Relaxed structures from a DFT study of WO2I2 adsorbed on W(110)

They can include metastable forms and reference structures, such as a clean host or a free molecule. Learned potentials proposed many of the starting structures, and made any amorphous part.

A slab (I2O2W65), relaxed in rev-vdW-DF2 with the first 32 atoms held:
69
Lattice="10.9878 0 0 -3.6626 10.3594 0 0 0 22.5" pbc="T T F"
W 0 0 6
W 2.747 0 6
W 5.494 0 6
W 8.241 0 6
W -0.916 2.59 6
W 1.831 2.59 6
W 4.578 2.59 6
W 7.325 2.59 6
W -1.831 5.18 6
W 0.916 5.18 6
W 3.663 5.18 6
W 6.41 5.18 6
W -2.747 7.769 6
W 0 7.769 6
W 2.747 7.769 6
W 5.494 7.769 6
W 0.916 1.295 8.243
W 3.663 1.295 8.243
W 6.41 1.295 8.243
W 9.156 1.295 8.243
W 0 3.885 8.243
W 2.747 3.885 8.243
W 5.494 3.885 8.243
W 8.241 3.885 8.243
W -0.916 6.475 8.243
W 1.831 6.475 8.243
W 4.578 6.475 8.243
W 7.325 6.475 8.243
W -1.831 9.064 8.243
W 0.916 9.064 8.243
W 3.663 9.064 8.243
W 6.41 9.064 8.243
W 5.493 0 10.485
W 8.239 0.005 10.483
W 10.976 0.009 10.458
W 1.816 2.566 10.464
W 4.57 2.584 10.503
W 7.299 2.608 10.496
W 10.067 2.59 10.483
W -1.831 5.181 10.485
W 0.922 5.174 10.493
W 3.68 5.167 10.501
W 6.412 5.189 10.503
W -2.741 7.775 10.497
W 0.011 7.762 10.477
W 2.755 7.765 10.492
W 5.511 7.792 10.464
W -0.919 10.352 10.497
W 9.146 1.302 12.645
W -1.807 9.047 12.627
W 3.71 1.24 12.675
W 0.877 1.296 12.651
W 6.407 1.299 12.66
W -0.056 3.915 12.653
W 2.683 3.857 12.679
W 8.236 3.885 12.66
W 7.393 6.448 12.675
W -0.889 6.479 12.653
W 1.856 6.457 12.712
W 4.583 6.545 12.678
W 0.921 9.038 12.653
W 3.615 9.108 12.653
W 6.396 9.1 12.651
W 5.52 3.866 12.9
O 5.234 4.069 14.829
W 3.679 5.169 14.761
I 2.285 1.988 14.992
I 6.211 7.539 14.992
O 2.748 5.826 16.073

A slab (I2O2W65), relaxed in rev-vdW-DF2 with the first 32 atoms held:
69
Lattice="10.9878 0 0 -3.6626 10.3594 0 0 0 22.5" pbc="T T F"
W 0 0 6
W 2.747 0 6
W 5.494 0 6
W 8.241 0 6
W -0.916 2.59 6
W 1.831 2.59 6
W 4.578 2.59 6
W 7.325 2.59 6
W -1.831 5.18 6
W 0.916 5.18 6
W 3.663 5.18 6
W 6.41 5.18 6
W -2.747 7.769 6
W 0 7.769 6
W 2.747 7.769 6
W 5.494 7.769 6
W 0.916 1.295 8.243
W 3.663 1.295 8.243
W 6.41 1.295 8.243
W 9.156 1.295 8.243
W 0 3.885 8.243
W 2.747 3.885 8.243
W 5.494 3.885 8.243
W 8.241 3.885 8.243
W -0.916 6.475 8.243
W 1.831 6.475 8.243
W 4.578 6.475 8.243
W 7.325 6.475 8.243
W -1.831 9.064 8.243
W 0.916 9.064 8.243
W 3.663 9.064 8.243
W 6.41 9.064 8.243
W 2.756 0.01 10.483
W 5.5 0.012 10.485
W 1.82 2.601 10.489
W 4.574 2.593 10.492
W 7.316 2.58 10.485
W 10.067 2.59 10.487
W 0.921 5.176 10.471
W 3.648 5.186 10.489
W 6.403 5.168 10.483
W 9.129 5.167 10.485
W -2.733 7.76 10.502
W 0.003 7.8 10.485
W 2.745 7.775 10.487
W 5.51 7.753 10.491
W -3.641 10.349 10.491
W 4.583 10.356 10.482
W 0.907 1.319 12.645
W 3.657 1.303 12.642
W 6.399 1.303 12.646
W 9.157 1.285 12.637
W 5.484 3.888 12.642
W -0.895 6.46 12.606
W 4.553 6.475 12.645
W 3.672 9.067 12.637
W 6.378 9.086 12.623
W 0.026 3.86 12.693
W 2.74 3.889 12.664
W 8.227 3.866 12.68
W 1.863 6.459 12.693
W 0.929 9.084 12.68
W 7.256 6.472 12.815
W -1.852 9.13 12.815
O 7.34 6.572 14.842
W -1.906 7.174 14.83
O -1.918 9.018 14.842
I -1.308 4.259 15.215
I 1.042 7.583 15.215

A slab (I2O2W65), relaxed in rev-vdW-DF2 with the first 32 atoms held:
69
Lattice="10.9878 0 0 -3.6626 10.3594 0 0 0 22.5" pbc="T T F"
W 0 0 6
W 2.747 0 6
W 5.494 0 6
W 8.241 0 6
W -0.916 2.59 6
W 1.831 2.59 6
W 4.578 2.59 6
W 7.325 2.59 6
W -1.831 5.18 6
W 0.916 5.18 6
W 3.663 5.18 6
W 6.41 5.18 6
W -2.747 7.769 6
W 0 7.769 6
W 2.747 7.769 6
W 5.494 7.769 6
W 0.916 1.295 8.243
W 3.663 1.295 8.243
W 6.41 1.295 8.243
W 9.156 1.295 8.243
W 0 3.885 8.243
W 2.747 3.885 8.243
W 5.494 3.885 8.243
W 8.241 3.885 8.243
W -0.916 6.475 8.243
W 1.831 6.475 8.243
W 4.578 6.475 8.243
W 7.325 6.475 8.243
W -1.831 9.064 8.243
W 0.916 9.064 8.243
W 3.663 9.064 8.243
W 6.41 9.064 8.243
W 8.221 0.015 10.496
W 10.982 0 10.49
W 1.835 2.585 10.479
W 4.592 2.591 10.492
W 7.305 2.611 10.506
W 10.068 2.59 10.488
W -1.817 5.178 10.49
W 0.932 5.173 10.488
W 3.689 5.162 10.501
W 6.421 5.199 10.465
W -0.002 7.764 10.493
W 2.744 7.768 10.49
W 5.487 7.782 10.484
W 8.23 7.765 10.485
W -0.937 10.325 10.45
W 1.826 10.35 10.489
W 0.868 1.307 12.63
W 3.62 1.27 12.609
W 8.272 3.906 12.64
W -0.9 6.464 12.645
W 1.834 6.463 12.646
W 4.583 6.518 12.637
W 7.345 6.508 12.625
W 9.146 1.301 12.66
W 2.741 3.843 12.737
W 0.007 3.882 12.662
W 0.957 9.014 12.674
W -1.852 9.076 12.669
W 3.664 9.067 12.657
W 6.405 9.084 12.659
W 6.423 1.261 12.832
W 5.537 3.987 12.807
O 6.149 1.307 14.832
W 4.66 2.411 14.766
O 5.572 4.051 14.783
I -0.347 9.898 15.056
I 2.283 3.688 15.577

A slab (I2O2W65), relaxed in rev-vdW-DF2 with the first 32 atoms held:
69
Lattice="10.9878 0 0 -3.6626 10.3594 0 0 0 22.5" pbc="T T F"
W 0 0 6
W 2.747 0 6
W 5.494 0 6
W 8.241 0 6
W -0.916 2.59 6
W 1.831 2.59 6
W 4.578 2.59 6
W 7.325 2.59 6
W -1.831 5.18 6
W 0.916 5.18 6
W 3.663 5.18 6
W 6.41 5.18 6
W -2.747 7.769 6
W 0 7.769 6
W 2.747 7.769 6
W 5.494 7.769 6
W 0.916 1.295 8.243
W 3.663 1.295 8.243
W 6.41 1.295 8.243
W 9.156 1.295 8.243
W 0 3.885 8.243
W 2.747 3.885 8.243
W 5.494 3.885 8.243
W 8.241 3.885 8.243
W -0.916 6.475 8.243
W 1.831 6.475 8.243
W 4.578 6.475 8.243
W 7.325 6.475 8.243
W -1.831 9.064 8.243
W 0.916 9.064 8.243
W 3.663 9.064 8.243
W 6.41 9.064 8.243
W 0.002 0.008 10.494
W 2.734 0.007 10.485
W 8.234 0.002 10.487
W -0.914 2.602 10.494
W 1.814 2.598 10.504
W 4.569 2.575 10.483
W 7.3 2.571 10.465
W -1.824 5.181 10.482
W 0.922 5.176 10.481
W 3.672 5.172 10.496
W 6.405 5.175 10.488
W -2.736 7.777 10.501
W 0.01 7.807 10.457
W 2.758 7.751 10.479
W 5.492 7.766 10.494
W 1.835 10.356 10.504
W 2.731 3.886 12.643
W -0.812 6.466 12.615
W 1.853 6.477 12.636
W 0.908 9.071 12.621
W 6.386 9.094 12.634
W 0.899 1.248 12.662
W 3.633 1.267 12.654
W 9.165 1.296 12.668
W 6.349 1.357 12.675
W 5.5 3.883 12.687
W 8.242 3.899 12.652
W 4.563 6.523 12.699
W 7.286 6.521 12.736
W -1.869 9.016 12.747
W 3.666 9.051 12.692
W 0.036 3.836 12.859
O -2.163 7.242 14.087
W -1.718 5.224 14.6
O -0.324 4.088 14.897
I 7.697 0.425 14.982
I 5.74 5.526 15.101

A slab (I2O2W65), relaxed in rev-vdW-DF2 with the first 32 atoms held:
69
Lattice="10.9878 0 0 -3.6626 10.3594 0 0 0 22.5" pbc="T T F"
W 0 0 6
W 2.747 0 6
W 5.494 0 6
W 8.241 0 6
W -0.916 2.59 6
W 1.831 2.59 6
W 4.578 2.59 6
W 7.325 2.59 6
W -1.831 5.18 6
W 0.916 5.18 6
W 3.663 5.18 6
W 6.41 5.18 6
W -2.747 7.769 6
W 0 7.769 6
W 2.747 7.769 6
W 5.494 7.769 6
W 0.916 1.295 8.243
W 3.663 1.295 8.243
W 6.41 1.295 8.243
W 9.156 1.295 8.243
W 0 3.885 8.243
W 2.747 3.885 8.243
W 5.494 3.885 8.243
W 8.241 3.885 8.243
W -0.916 6.475 8.243
W 1.831 6.475 8.243
W 4.578 6.475 8.243
W 7.325 6.475 8.243
W -1.831 9.064 8.243
W 0.916 9.064 8.243
W 3.663 9.064 8.243
W 6.41 9.064 8.243
W 3.681 5.21 10.447
W 7.303 10.332 10.447
W 5.478 0.011 10.518
W 8.233 0.003 10.495
W -0.912 2.599 10.472
W 1.836 2.587 10.487
W 4.582 2.588 10.488
W 7.327 2.591 10.48
W -1.811 5.165 10.504
W 0.909 5.173 10.473
W 6.411 5.183 10.483
W -0.001 7.768 10.48
W 2.741 7.776 10.495
W 5.481 7.778 10.52
W 8.238 7.767 10.483
W -0.912 10.357 10.487
W 0.904 1.27 12.602
W 9.128 1.343 12.63
W 2.767 3.905 12.602
W 5.507 3.868 12.643
W 1.777 6.488 12.63
W -1.812 9.059 12.643
W 6.372 1.315 12.665
W 8.226 3.879 12.655
W 4.628 6.415 12.666
W -0.915 6.491 12.654
W 7.323 6.476 12.658
W 6.481 9.038 12.666
W 0.884 9.094 12.666
W 3.638 9.081 12.768
W -0.035 3.911 12.933
W 3.69 1.276 13
W 1.813 2.603 14.587
O 3.365 1.507 14.91
O 0.272 3.696 14.871
I 3.155 7.156 14.974
I 5.283 10.177 14.972
